Relaxed structures from a DFT study of gaseous NF; name: nitrogen monofluoride

They can include metastable forms and fragments. An ion may have rearranged or come apart. Learned potentials proposed many of the starting structures.

The neutral form of NF (1 F and 1 N atoms, triplet), relaxed in ωB97X-D3(BJ):
2
pbc="F F F"
N 0.151 -0.326 -0.547
F -0.151 0.326 0.547

The cation of NF (1 F and 1 N atoms, charge +1, doublet), relaxed in ωB97X-D3(BJ):
2
pbc="F F F"
N 0.128 -0.278 -0.503
F -0.128 0.278 0.503

The anion of NF (1 F and 1 N atoms, charge -1, doublet), relaxed in ωB97X-D3(BJ):
2
pbc="F F F"
N 0.219 -0.352 -0.611
F -0.219 0.352 0.611
